Relaxed structures from a DFT study of these cases:
- tricarbonyl(trimethylenemethane)ruthenium adsorbed on a full inhibitor layer of HCOOH (bound by HCOOH + OH* → CHO2* + H2O; 1.4 per nm²) on methylated amorphous SiO2 (a model of SiOCH), with 2.8 Si-CH3 and 1.4 OH per nm²
- the reaction Ru(tmm)(CO)3 → Ru(tmm)(CO)2* + CO (Ru(tmm)(CO)3 = tricarbonyl(trimethylenemethane)ruthenium) at a full inhibitor layer of HCOOH (bound by HCOOH + OH* → CHO2* + H2O; 1.4 per nm²) on methylated amorphous SiO2 (a model of SiOCH), with 2.8 Si-CH3 and 1.4 OH per nm²
- the reaction [CHO2]* + Ru(tmm)(CO)3 → [CHO2]Ru(tmm)(CO)2* + CO (Ru(tmm)(CO)3 = tricarbonyl(trimethylenemethane)ruthenium) at a full inhibitor layer of HCOOH (bound by HCOOH + OH* → CHO2* + H2O; 1.4 per nm²) on methylated amorphous SiO2 (a model of SiOCH), with 2.8 Si-CH3 and 1.4 OH per nm²
- tricarbonyl(trimethylenemethane)ruthenium adsorbed on a full inhibitor layer of HCOOH (bound by HCOOH + OH* → CHO2* + H2O; 1.4 per nm²), less one molecule per cell, on methylated amorphous SiO2 (a model of SiOCH), with 2.8 Si-CH3 and 1.4 OH per nm²
- the reaction Ru(tmm)(CO)3 → Ru(tmm)(CO)2* + CO (Ru(tmm)(CO)3 = tricarbonyl(trimethylenemethane)ruthenium) at a full inhibitor layer of HCOOH (bound by HCOOH + OH* → CHO2* + H2O; 1.4 per nm²), less one molecule per cell, on methylated amorphous SiO2 (a model of SiOCH), with 2.8 Si-CH3 and 1.4 OH per nm²
- the reaction [CHO2]* + Ru(tmm)(CO)3 → [CHO2]Ru(tmm)(CO)2* + CO (Ru(tmm)(CO)3 = tricarbonyl(trimethylenemethane)ruthenium) at a full inhibitor layer of HCOOH (bound by HCOOH + OH* → CHO2* + H2O; 1.4 per nm²), less one molecule per cell, on methylated amorphous SiO2 (a model of SiOCH), with 2.8 Si-CH3 and 1.4 OH per nm²
- the reaction O-H* + Ru(tmm)(CO)3 → O-Ru(CO)3(tmm·H)* (Ru(tmm)(CO)3 = tricarbonyl(trimethylenemethane)ruthenium) at a full inhibitor layer of HCOOH (bound by HCOOH + OH* → CHO2* + H2O; 1.4 per nm²), less one molecule per cell, on methylated amorphous SiO2 (a model of SiOCH), with 2.8 Si-CH3 and 1.4 OH per nm²

They can include metastable forms and reference structures, such as a clean host or a free molecule. Learned potentials proposed many of the starting structures, and made any amorphous part.

A slab (C5H20O57Si29), relaxed in r2SCAN+rVV10 with the first 34 atoms held:
111
Lattice="12.0481 0 0 -0.1842 12.0409 0 0 0 25" pbc="T T F"
H 6.495 8.504 6
H 1.397 2.37 6.221
H 5.891 4.253 6.189
H 11.44 11.547 6.235
O 0.269 11.591 6.618
O 0.771 2.226 6.933
O 8.161 3.645 7.092
H 10.633 4.226 7.212
Si 6.606 3.958 7.436
Si 6.571 8.685 7.449
Si 0.771 0.764 7.654
O 7.192 10.182 7.744
H 2.94 4.14 7.884
Si 9.444 3.98 8.027
O 5.941 2.668 8.148
O 7.549 7.546 8.092
O 5.076 8.57 8.086
O 2.237 0.405 8.21
O 6.488 5.182 8.481
O 9.145 0.083 8.704
O 11.695 0.874 8.784
O 9.067 5.368 8.81
O 3.884 10.753 8.875
O 9.703 2.679 8.951
Si 7.654 6.183 8.968
Si 7.948 10.878 9.001
Si 3.326 0.06 9.347
Si 10.2 1.178 9.301
Si 4.285 9.267 9.312
O 8.806 9.659 9.647
O 2.968 8.441 9.835
O 6.863 11.426 10.101
O 5.329 9.28 10.562
O 2.308 11.819 10.685
Si 3.019 4.299 9.33
O 3.01 5.893 9.47
O 4.471 1.165 9.663
Si 5.367 2.514 9.669
O 4.388 3.748 9.99
O 1.809 3.592 10.149
O 7.308 6.463 10.517
Si 2.848 7.024 10.583
O 6.535 2.62 10.811
O 10.33 1.092 10.903
Si 9.202 9.481 11.212
O 1.407 6.789 11.293
O 11.729 3.274 11.536
O 10.679 10.035 11.48
O 4.135 7.033 11.583
Si 1.302 3.32 11.664
O 9.021 7.968 11.718
Si 7.093 11.466 11.716
Si 10.467 2.348 11.913
O 9.036 3.158 11.865
Si 4.968 8.403 11.919
Si 7.577 2.408 12.039
Si 7.675 7.092 11.953
Si 2.011 0.291 12.134
O 7.942 0.844 12.064
O 8.179 10.352 12.097
O 1.955 1.927 12.221
O 0.322 11.826 12.352
O 6.409 7.967 12.515
O 1.693 4.573 12.644
O 5.866 11.266 12.744
Si 1.161 6.121 12.761
Si 11.435 10.597 12.79
O 3.972 9.253 12.863
O 8.005 5.967 13.038
O 0.256 9.342 13.301
O 2.745 11.625 13.263
O 10.768 1.826 13.404
O 11.706 6.112 13.372
O 7.076 2.753 13.541
H 9.19 3.899 13.732
O 1.936 7.175 13.741
O 10.404 11.246 13.888
Si 3.356 10.281 13.96
Si 1.134 8.474 14.358
Si 5.968 11.24 14.413
Si 10.3 0.706 14.467
O 9.159 4.276 14.621
Si 8.501 5.776 14.582
H 7.088 9.115 14.668
H 8.285 10.397 14.755
O 6.231 0.722 14.929
O 8.779 1.016 14.85
H 0.863 1.61 14.939
Si 7.37 1.868 14.92
O 2.258 9.508 14.876
O 4.536 10.706 14.949
Si 11.307 6.47 14.955
O 9.717 6.802 14.962
C 7.276 10.12 15.047
H 6.237 5.455 15.449
O 0.071 7.84 15.395
C 7.099 6.06 15.73
H 6.801 7.109 15.679
O 11.195 0.905 15.833
C 0.417 1.37 15.92
H 11.304 4.19 15.867
H 0.855 4.946 16
C 11.827 5.119 16.086
H 7.218 10.093 16.138
C 7.225 2.773 16.504
H 6.305 3.357 16.544
H 8.072 3.42 16.706
H 7.358 5.842 16.766
O 0.978 1.513 16.959
H 11.627 5.391 17.125
H 7.165 2.018 17.291

A slab (C12H26O60RuSi29), relaxed in r2SCAN+rVV10 with the first 34 atoms held:
128
Lattice="12.0481 0 0 -0.1842 12.0409 0 0 0 30" pbc="T T F"
H 6.495 8.504 6
H 1.397 2.37 6.221
H 5.891 4.253 6.189
H 11.44 11.547 6.235
O 0.269 11.591 6.618
O 0.771 2.226 6.933
O 8.161 3.645 7.092
H 10.633 4.226 7.212
Si 6.606 3.958 7.436
Si 6.571 8.685 7.449
Si 0.771 0.764 7.654
O 7.192 10.182 7.744
H 2.94 4.14 7.884
Si 9.444 3.98 8.027
O 5.941 2.668 8.148
O 7.549 7.546 8.092
O 5.076 8.57 8.086
O 2.237 0.405 8.21
O 6.488 5.182 8.481
O 9.145 0.083 8.704
O 11.695 0.874 8.784
O 9.067 5.368 8.81
O 3.884 10.753 8.875
O 9.703 2.679 8.951
Si 7.654 6.183 8.968
Si 7.948 10.878 9.001
Si 3.326 0.06 9.346
Si 10.2 1.178 9.301
Si 4.285 9.267 9.312
O 8.806 9.659 9.647
O 2.968 8.441 9.835
O 6.863 11.426 10.101
O 5.329 9.28 10.562
O 2.308 11.819 10.685
Si 3.015 4.297 9.328
O 3.005 5.892 9.468
O 4.472 1.163 9.662
Si 5.367 2.514 9.671
O 4.385 3.746 9.978
O 1.802 3.591 10.145
O 7.312 6.453 10.523
Si 2.844 7.024 10.577
O 6.536 2.614 10.813
O 10.332 1.096 10.903
Si 9.2 9.471 11.212
O 1.406 6.791 11.293
O 11.719 3.287 11.54
O 10.682 10.01 11.483
O 4.131 7.038 11.576
Si 1.296 3.32 11.66
O 9.011 7.961 11.724
Si 7.097 11.465 11.715
Si 10.466 2.351 11.913
O 9.032 3.156 11.885
Si 4.962 8.406 11.917
Si 7.568 2.401 12.047
Si 7.664 7.086 11.963
Si 2.006 0.289 12.132
O 7.952 0.842 12.054
O 8.185 10.353 12.097
O 1.927 1.92 12.211
O 0.318 11.811 12.338
O 6.4 7.968 12.514
O 1.694 4.57 12.639
Si 1.17 6.12 12.759
Si 11.454 10.571 12.781
O 5.878 11.272 12.755
O 3.967 9.257 12.857
O 7.972 5.981 13.076
C 4.816 4.676 13.154
O 0.285 9.326 13.291
O 2.729 11.614 13.265
O 10.786 1.805 13.398
O 11.716 6.118 13.369
O 7.077 2.719 13.559
H 9.184 3.922 13.691
O 1.954 7.166 13.74
O 10.433 11.217 13.9
Si 3.354 10.281 13.959
O 4.514 5.186 14.113
Si 10.29 0.677 14.432
Si 1.156 8.463 14.362
Si 5.984 11.212 14.421
O 3.864 2.203 14.551
O 9.196 4.285 14.588
Si 8.522 5.779 14.603
H 7.05 9.055 14.685
H 8.282 10.308 14.732
O 8.78 0.976 14.821
Si 7.379 1.841 14.935
O 2.268 9.504 14.886
O 4.54 10.698 14.944
O 6.272 0.67 14.994
H 0.859 1.605 15.04
Si 11.324 6.471 14.953
O 9.739 6.815 14.952
C 7.271 10.062 15.043
O 0.088 7.84 15.398
C 3.474 2.054 15.629
H 6.362 5.367 15.732
O 11.143 0.909 15.842
H 11.355 4.178 15.815
H 6.826 7.065 15.766
C 7.204 6.044 15.85
C 0.3 1.426 15.97
H 0.886 4.973 16.005
C 11.852 5.112 16.072
H 7.231 10.052 16.136
C 7.304 2.756 16.515
H 8.076 3.511 16.614
H 6.321 3.205 16.667
H 7.602 5.928 16.86
O 0.754 1.684 17.064
H 11.625 5.35 17.113
H 3.56 11.204 17.1
H 7.444 2.016 17.307
Ru 2.921 1.906 17.416
H 5.454 0.794 17.635
C 3.057 3.757 17.727
C 2.894 11.724 17.775
O 3.23 4.876 17.944
H 1.924 11.268 17.948
C 4.774 1.28 18.325
C 3.631 0.522 18.783
H 5.225 1.998 19.001
C 2.722 1.282 19.569
H 1.74 0.875 19.783
H 3.113 2.001 20.277

A slab (C11H26O59RuSi29), relaxed in r2SCAN+rVV10 with the first 34 atoms held:
126
Lattice="12.0481 0 0 -0.1842 12.0409 0 0 0 30" pbc="T T F"
H 6.495 8.504 6
H 1.397 2.37 6.221
H 5.891 4.253 6.189
H 11.44 11.547 6.235
O 0.269 11.591 6.618
O 0.771 2.226 6.933
O 8.161 3.645 7.092
H 10.633 4.226 7.212
Si 6.606 3.958 7.436
Si 6.571 8.685 7.449
Si 0.771 0.764 7.654
O 7.192 10.182 7.744
H 2.94 4.14 7.884
Si 9.444 3.98 8.027
O 5.941 2.668 8.148
O 7.549 7.546 8.092
O 5.076 8.57 8.086
O 2.237 0.405 8.21
O 6.488 5.182 8.481
O 9.145 0.083 8.704
O 11.695 0.874 8.784
O 9.067 5.368 8.81
O 3.884 10.753 8.875
O 9.703 2.679 8.951
Si 7.654 6.183 8.968
Si 7.948 10.878 9.001
Si 3.326 0.06 9.346
Si 10.2 1.178 9.301
Si 4.285 9.267 9.312
O 8.806 9.659 9.647
O 2.968 8.441 9.835
O 6.863 11.426 10.101
O 5.329 9.28 10.562
O 2.308 11.819 10.685
Si 3.018 4.299 9.331
O 3.005 5.893 9.473
O 4.471 1.166 9.663
Si 5.367 2.515 9.67
O 4.389 3.75 9.987
O 1.81 3.588 10.152
O 7.307 6.465 10.516
Si 2.849 7.025 10.586
O 6.538 2.624 10.808
O 10.335 1.093 10.903
Si 9.205 9.477 11.21
O 1.411 6.793 11.302
O 11.731 3.276 11.541
O 10.688 10.02 11.467
O 4.138 7.034 11.582
Si 1.306 3.32 11.669
O 9.019 7.967 11.718
Si 7.098 11.467 11.715
Si 10.472 2.348 11.912
O 9.041 3.156 11.873
Si 4.968 8.404 11.92
O 7.951 0.846 12.047
Si 7.576 2.407 12.037
Si 7.672 7.092 11.954
Si 2.013 0.291 12.135
O 8.189 10.357 12.096
O 1.949 1.924 12.225
O 0.324 11.819 12.346
O 6.41 7.973 12.515
O 1.692 4.573 12.647
Si 1.166 6.121 12.767
Si 11.452 10.577 12.772
O 5.877 11.277 12.754
O 3.971 9.256 12.862
O 8.001 5.966 13.035
O 0.28 9.329 13.281
O 2.743 11.624 13.267
O 10.782 1.807 13.4
O 11.706 6.122 13.369
O 7.073 2.74 13.539
H 9.196 3.909 13.673
O 1.943 7.167 13.753
O 10.414 11.215 13.875
Si 3.355 10.281 13.962
Si 10.277 0.671 14.421
Si 1.141 8.468 14.361
Si 5.972 11.238 14.423
O 9.2 4.271 14.57
Si 8.507 5.757 14.574
H 7.044 9.095 14.712
H 8.278 10.345 14.741
O 8.761 0.973 14.798
Si 7.367 1.859 14.915
O 2.257 9.51 14.881
O 4.537 10.702 14.949
O 6.229 0.713 14.964
Si 11.304 6.473 14.952
O 9.712 6.795 14.964
H 0.778 1.82 15.123
C 7.268 10.105 15.059
O 4.056 3.061 15.16
H 6.257 5.359 15.445
O 0.061 7.85 15.389
C 7.1 5.991 15.727
H 6.769 7.031 15.681
O 11.142 0.858 15.826
H 11.307 4.196 15.853
C 0.266 1.435 16.017
H 0.868 4.944 15.959
C 3.487 2.705 16.103
C 11.843 5.119 16.072
H 7.229 10.106 16.151
C 7.35 2.754 16.509
H 8.191 3.43 16.622
H 6.417 3.296 16.662
H 7.368 5.778 16.762
O 0.729 1.525 17.131
H 11.674 5.384 17.118
H 4.181 11.923 17.215
H 7.423 1.987 17.285
Ru 2.732 2.181 17.741
C 3.499 0.066 17.836
H 2.523 11.367 17.784
H 5.444 1.799 18.266
C 2.319 3.93 18.306
O 2.167 5 18.707
C 4.558 1.953 18.867
C 3.649 0.84 19.023
H 1.626 0.49 19.723
C 2.466 1.175 19.738
H 4.672 2.646 19.693
H 2.538 1.838 20.591
